Relaxed structures from a DFT study of CH2C(O)O adsorbed on Ru(10-15)

They can include metastable forms and reference structures, such as a clean host or a free molecule. Learned potentials proposed many of the starting structures, and made any amorphous part.

A slab (C2H2O2Ru80), relaxed in rev-vdW-DF2 with the first 40 atoms held:
86
Lattice="12.5651 0 0 -1.1695 10.7792 0 0 0 22.5" pbc="T T F"
Ru 6.883 0.747 6
Ru 6.591 3.442 6
Ru 6.299 6.136 6
Ru 6.006 8.831 6
Ru 0.308 0.034 6.134
Ru 0.016 2.728 6.134
Ru -0.276 5.423 6.134
Ru -0.569 8.118 6.134
Ru 4.544 1.856 6.804
Ru 4.252 4.551 6.804
Ru 3.96 7.246 6.804
Ru 3.667 9.941 6.804
Ru 10.535 1.143 6.937
Ru 10.242 3.838 6.937
Ru 9.95 6.533 6.937
Ru 9.657 9.227 6.937
Ru 2.498 0.271 7.607
Ru 2.205 2.966 7.607
Ru 1.913 5.661 7.607
Ru 1.621 8.355 7.607
Ru 8.196 2.252 7.741
Ru 7.903 4.947 7.741
Ru 7.611 7.642 7.741
Ru 7.318 10.337 7.741
Ru 0.159 1.381 8.411
Ru -0.134 4.075 8.411
Ru -0.426 6.77 8.411
Ru -0.718 9.465 8.411
Ru 6.149 0.667 8.544
Ru 5.857 3.362 8.544
Ru 5.564 6.057 8.544
Ru 5.272 8.752 8.544
Ru 10.385 2.49 9.214
Ru 10.092 5.185 9.214
Ru 9.8 7.88 9.214
Ru 9.508 10.574 9.214
Ru 3.81 1.777 9.348
Ru 3.518 4.471 9.348
Ru 3.225 7.166 9.348
Ru 2.933 9.861 9.348
Ru 8.343 0.91 10.02
Ru 8.06 3.601 10.018
Ru 7.763 6.292 10.007
Ru 7.461 8.983 10.001
Ru 1.763 0.189 10.11
Ru 1.476 2.887 10.111
Ru 1.185 5.581 10.11
Ru 0.894 8.281 10.117
Ru 6.001 2.011 10.796
Ru 5.71 4.71 10.795
Ru 5.415 7.399 10.797
Ru 5.119 10.104 10.8
Ru 11.976 1.29 10.939
Ru 11.687 4 10.936
Ru 11.385 6.691 10.932
Ru 11.101 9.393 10.946
Ru 3.92 0.42 11.643
Ru 3.345 5.825 11.637
Ru 3.055 8.507 11.646
Ru 3.632 3.118 11.653
Ru 9.336 5.119 11.734
Ru 9.04 7.796 11.73
Ru 8.761 10.468 11.675
Ru 9.601 2.417 11.773
Ru 1.569 1.531 12.33
Ru 1.3 4.229 12.325
Ru 0.998 6.924 12.318
Ru 0.689 9.627 12.334
Ru 7.565 0.791 12.519
Ru 7.227 3.542 12.466
Ru 6.972 6.206 12.473
Ru 6.66 8.879 12.461
Ru 11.956 2.673 13.081
Ru 11.616 5.382 13.08
Ru 11.306 8.017 13.089
Ru 11.002 10.75 13.125
Ru 5.284 1.954 13.231
Ru 5.011 4.635 13.227
Ru 4.733 7.327 13.23
Ru 4.406 9.998 13.236
O 10.086 2.32 13.985
C 9.767 1.093 14.391
O 10.69 0.22 14.575
C 8.362 0.811 14.605
H 7.83 1.655 15.06
H 7.027 10.643 15.127

A slab (C2H2O2Ru80), relaxed in rev-vdW-DF2 with the first 40 atoms held:
86
Lattice="12.5651 0 0 -1.1695 10.7792 0 0 0 22.5" pbc="T T F"
Ru 6.883 0.747 6
Ru 6.591 3.442 6
Ru 6.299 6.136 6
Ru 6.006 8.831 6
Ru 0.308 0.034 6.134
Ru 0.016 2.728 6.134
Ru -0.276 5.423 6.134
Ru -0.569 8.118 6.134
Ru 4.544 1.856 6.804
Ru 4.252 4.551 6.804
Ru 3.96 7.246 6.804
Ru 3.667 9.941 6.804
Ru 10.535 1.143 6.937
Ru 10.242 3.838 6.937
Ru 9.95 6.533 6.937
Ru 9.657 9.227 6.937
Ru 2.498 0.271 7.607
Ru 2.205 2.966 7.607
Ru 1.913 5.661 7.607
Ru 1.621 8.355 7.607
Ru 8.196 2.252 7.741
Ru 7.903 4.947 7.741
Ru 7.611 7.642 7.741
Ru 7.318 10.337 7.741
Ru 0.159 1.381 8.411
Ru -0.134 4.075 8.411
Ru -0.426 6.77 8.411
Ru -0.718 9.465 8.411
Ru 6.149 0.667 8.544
Ru 5.857 3.362 8.544
Ru 5.564 6.057 8.544
Ru 5.272 8.752 8.544
Ru 10.385 2.49 9.214
Ru 10.092 5.185 9.214
Ru 9.8 7.88 9.214
Ru 9.508 10.574 9.214
Ru 3.81 1.777 9.348
Ru 3.518 4.471 9.348
Ru 3.225 7.166 9.348
Ru 2.933 9.861 9.348
Ru 8.337 0.905 10.012
Ru 8.048 3.605 10.003
Ru 7.764 6.295 10.007
Ru 7.463 8.984 10.003
Ru 1.766 0.19 10.114
Ru 1.476 2.887 10.114
Ru 1.187 5.578 10.116
Ru 0.895 8.279 10.115
Ru 6.003 2.009 10.801
Ru 5.712 4.713 10.795
Ru 5.417 7.4 10.798
Ru 5.125 10.11 10.802
Ru 11.692 3.988 10.944
Ru 11.386 6.688 10.931
Ru 11.105 9.391 10.943
Ru 11.974 1.299 10.953
Ru 3.927 0.424 11.642
Ru 3.343 5.821 11.643
Ru 9.637 2.42 11.681
Ru 3.634 3.119 11.657
Ru 9.335 5.105 11.731
Ru 9.043 7.794 11.731
Ru 3.058 8.511 11.653
Ru 8.762 10.481 11.681
Ru 1.557 1.533 12.336
Ru 1.287 4.222 12.331
Ru 1 6.926 12.319
Ru 0.698 9.619 12.332
Ru 7.609 0.828 12.537
Ru 7.244 3.533 12.464
Ru 6.976 6.211 12.473
Ru 6.663 8.885 12.464
Ru 11.89 2.655 13.12
Ru 11.601 5.38 13.085
Ru 11.312 8.012 13.084
Ru 11.015 10.735 13.119
Ru 5.299 1.954 13.233
Ru 5.023 4.636 13.226
Ru 4.735 7.329 13.232
Ru 4.426 10.009 13.237
O 10.688 0.025 14.522
O 10.446 2.266 14.526
C 8.474 0.919 14.621
C 9.926 1.076 14.561
H 7.99 1.784 15.09
H 7.015 10.748 15.086

A slab (C2H2O2Ru80), relaxed in rev-vdW-DF2 with the first 40 atoms held:
86
Lattice="12.5651 0 0 -1.1695 10.7792 0 0 0 22.5" pbc="T T F"
Ru 6.883 0.747 6
Ru 6.591 3.442 6
Ru 6.299 6.136 6
Ru 6.006 8.831 6
Ru 0.308 0.034 6.134
Ru 0.016 2.728 6.134
Ru -0.276 5.423 6.134
Ru -0.569 8.118 6.134
Ru 4.544 1.856 6.804
Ru 4.252 4.551 6.804
Ru 3.96 7.246 6.804
Ru 3.667 9.941 6.804
Ru 10.535 1.143 6.937
Ru 10.242 3.838 6.937
Ru 9.95 6.533 6.937
Ru 9.657 9.227 6.937
Ru 2.498 0.271 7.607
Ru 2.205 2.966 7.607
Ru 1.913 5.661 7.607
Ru 1.621 8.355 7.607
Ru 8.196 2.252 7.741
Ru 7.903 4.947 7.741
Ru 7.611 7.642 7.741
Ru 7.318 10.337 7.741
Ru 0.159 1.381 8.411
Ru -0.134 4.075 8.411
Ru -0.426 6.77 8.411
Ru -0.718 9.465 8.411
Ru 6.149 0.667 8.544
Ru 5.857 3.362 8.544
Ru 5.564 6.057 8.544
Ru 5.272 8.752 8.544
Ru 10.385 2.49 9.214
Ru 10.092 5.185 9.214
Ru 9.8 7.88 9.214
Ru 9.508 10.574 9.214
Ru 3.81 1.777 9.348
Ru 3.518 4.471 9.348
Ru 3.225 7.166 9.348
Ru 2.933 9.861 9.348
Ru 8.345 0.901 10.02
Ru 8.044 3.605 10.002
Ru 7.762 6.299 10.006
Ru 7.476 8.991 10.018
Ru 1.765 0.19 10.111
Ru 1.472 2.888 10.11
Ru 1.188 5.576 10.117
Ru 0.893 8.276 10.109
Ru 5.996 2.012 10.799
Ru 5.711 4.715 10.793
Ru 5.413 7.401 10.8
Ru 5.125 10.108 10.796
Ru 11.974 1.308 10.939
Ru 11.689 3.986 10.945
Ru 11.386 6.685 10.932
Ru 11.103 9.378 10.936
Ru 3.921 0.426 11.638
Ru 3.341 5.82 11.637
Ru 9.633 2.434 11.675
Ru 3.629 3.123 11.653
Ru 9.333 5.103 11.729
Ru 9.046 7.781 11.734
Ru 3.059 8.508 11.651
Ru 8.726 10.477 11.772
Ru 1.57 1.537 12.33
Ru 1.28 4.215 12.332
Ru 0.998 6.929 12.317
Ru 0.71 9.614 12.326
Ru 7.56 0.855 12.518
Ru 7.238 3.537 12.462
Ru 6.972 6.215 12.472
Ru 6.648 8.873 12.466
Ru 11.881 2.639 13.125
Ru 11.598 5.373 13.089
Ru 11.329 8.013 13.081
Ru 11.084 10.732 13.082
Ru 5.278 1.962 13.235
Ru 5.019 4.639 13.224
Ru 4.725 7.327 13.233
Ru 4.411 10.004 13.233
O 9.179 10.676 13.979
C 9.776 1.026 14.391
C 8.342 1.001 14.605
O 10.491 2.075 14.578
H 8.002 0.062 15.059
H 7.978 1.89 15.129

A slab (C2H2O2Ru80), relaxed in rev-vdW-DF2 with the first 40 atoms held:
86
Lattice="12.5651 0 0 -1.1695 10.7792 0 0 0 22.5" pbc="T T F"
Ru 6.883 0.747 6
Ru 6.591 3.442 6
Ru 6.299 6.136 6
Ru 6.006 8.831 6
Ru 0.308 0.034 6.134
Ru 0.016 2.728 6.134
Ru -0.276 5.423 6.134
Ru -0.569 8.118 6.134
Ru 4.544 1.856 6.804
Ru 4.252 4.551 6.804
Ru 3.96 7.246 6.804
Ru 3.667 9.941 6.804
Ru 10.535 1.143 6.937
Ru 10.242 3.838 6.937
Ru 9.95 6.533 6.937
Ru 9.657 9.227 6.937
Ru 2.498 0.271 7.607
Ru 2.205 2.966 7.607
Ru 1.913 5.661 7.607
Ru 1.621 8.355 7.607
Ru 8.196 2.252 7.741
Ru 7.903 4.947 7.741
Ru 7.611 7.642 7.741
Ru 7.318 10.337 7.741
Ru 0.159 1.381 8.411
Ru -0.134 4.075 8.411
Ru -0.426 6.77 8.411
Ru -0.718 9.465 8.411
Ru 6.149 0.667 8.544
Ru 5.857 3.362 8.544
Ru 5.564 6.057 8.544
Ru 5.272 8.752 8.544
Ru 10.385 2.49 9.214
Ru 10.092 5.185 9.214
Ru 9.8 7.88 9.214
Ru 9.508 10.574 9.214
Ru 3.81 1.777 9.348
Ru 3.518 4.471 9.348
Ru 3.225 7.166 9.348
Ru 2.933 9.861 9.348
Ru 8.356 0.908 10.022
Ru 8.051 3.593 10.019
Ru 7.752 6.3 10
Ru 7.47 8.993 10.007
Ru 1.769 0.192 10.111
Ru 1.473 2.885 10.109
Ru 1.18 5.582 10.111
Ru 0.895 8.272 10.117
Ru 6 2.022 10.802
Ru 5.704 4.707 10.802
Ru 5.42 7.407 10.796
Ru 5.121 10.098 10.8
Ru 11.979 1.293 10.939
Ru 11.686 4.005 10.937
Ru 11.394 6.681 10.946
Ru 11.094 9.382 10.933
Ru 3.933 0.425 11.648
Ru 3.63 3.12 11.64
Ru 3.34 5.817 11.648
Ru 3.049 8.514 11.635
Ru 9.352 5.128 11.672
Ru 9.042 7.797 11.729
Ru 8.753 10.474 11.738
Ru 9.605 2.396 11.77
Ru 1.582 1.532 12.33
Ru 1.285 4.226 12.331
Ru 0.993 6.917 12.336
Ru 0.704 9.625 12.321
Ru 7.527 0.786 12.47
Ru 7.261 3.54 12.506
Ru 6.944 6.234 12.463
Ru 6.677 8.912 12.473
Ru 11.941 2.652 13.084
Ru 11.625 5.344 13.13
Ru 11.304 8.063 13.09
Ru 11.032 10.709 13.084
Ru 5.291 1.925 13.234
Ru 4.984 4.651 13.236
Ru 4.724 7.332 13.226
Ru 4.43 10.021 13.234
O 10.018 2.646 13.961
O 8.275 4.012 14.34
C 9.531 3.81 14.4
C 10.466 4.814 14.888
H 9.97 5.677 15.344
H 11.266 4.394 15.519

A slab (C2H2O2Ru80), relaxed in rev-vdW-DF2 with the first 40 atoms held:
86
Lattice="12.5651 0 0 -1.1695 10.7792 0 0 0 22.5" pbc="T T F"
Ru 6.883 0.747 6
Ru 6.591 3.442 6
Ru 6.299 6.136 6
Ru 6.006 8.831 6
Ru 0.308 0.034 6.134
Ru 0.016 2.728 6.134
Ru -0.276 5.423 6.134
Ru -0.569 8.118 6.134
Ru 4.544 1.856 6.804
Ru 4.252 4.551 6.804
Ru 3.96 7.246 6.804
Ru 3.667 9.941 6.804
Ru 10.535 1.143 6.937
Ru 10.242 3.838 6.937
Ru 9.95 6.533 6.937
Ru 9.657 9.227 6.937
Ru 2.498 0.271 7.607
Ru 2.205 2.966 7.607
Ru 1.913 5.661 7.607
Ru 1.621 8.355 7.607
Ru 8.196 2.252 7.741
Ru 7.903 4.947 7.741
Ru 7.611 7.642 7.741
Ru 7.318 10.337 7.741
Ru 0.159 1.381 8.411
Ru -0.134 4.075 8.411
Ru -0.426 6.77 8.411
Ru -0.718 9.465 8.411
Ru 6.149 0.667 8.544
Ru 5.857 3.362 8.544
Ru 5.564 6.057 8.544
Ru 5.272 8.752 8.544
Ru 10.385 2.49 9.214
Ru 10.092 5.185 9.214
Ru 9.8 7.88 9.214
Ru 9.508 10.574 9.214
Ru 3.81 1.777 9.348
Ru 3.518 4.471 9.348
Ru 3.225 7.166 9.348
Ru 2.933 9.861 9.348
Ru 8.345 0.904 10.01
Ru 8.06 3.601 10.006
Ru 7.76 6.296 10.01
Ru 7.464 8.99 10.015
Ru 1.768 0.193 10.114
Ru 1.478 2.887 10.115
Ru 1.183 5.58 10.114
Ru 0.894 8.275 10.117
Ru 6.003 2.019 10.79
Ru 5.711 4.707 10.79
Ru 5.412 7.403 10.788
Ru 5.12 10.101 10.788
Ru 11.97 1.3 10.932
Ru 11.68 3.994 10.932
Ru 11.386 6.688 10.934
Ru 11.088 9.382 10.935
Ru 3.92 0.426 11.645
Ru 3.336 5.815 11.646
Ru 3.054 8.511 11.642
Ru 9.626 2.405 11.745
Ru 3.634 3.121 11.653
Ru 9.333 5.106 11.745
Ru 9.048 7.796 11.731
Ru 8.756 10.494 11.733
Ru 1.577 1.535 12.324
Ru 1.285 4.227 12.325
Ru 0.991 6.922 12.324
Ru 0.696 9.617 12.321
Ru 7.55 0.85 12.456
Ru 7.274 3.517 12.465
Ru 6.972 6.182 12.455
Ru 6.701 8.908 12.517
Ru 11.878 2.651 13.078
Ru 11.589 5.348 13.078
Ru 11.302 8.042 13.081
Ru 11.01 10.738 13.078
Ru 5.32 1.972 13.216
Ru 5.035 4.606 13.217
Ru 4.675 7.268 13.256
Ru 4.37 10.075 13.255
C 7.159 8.959 14.666
H 7.791 8.104 14.925
H 7.59 9.931 14.925
C 5.758 8.806 15.002
O 5.231 7.608 15.158
O 4.985 9.861 15.158
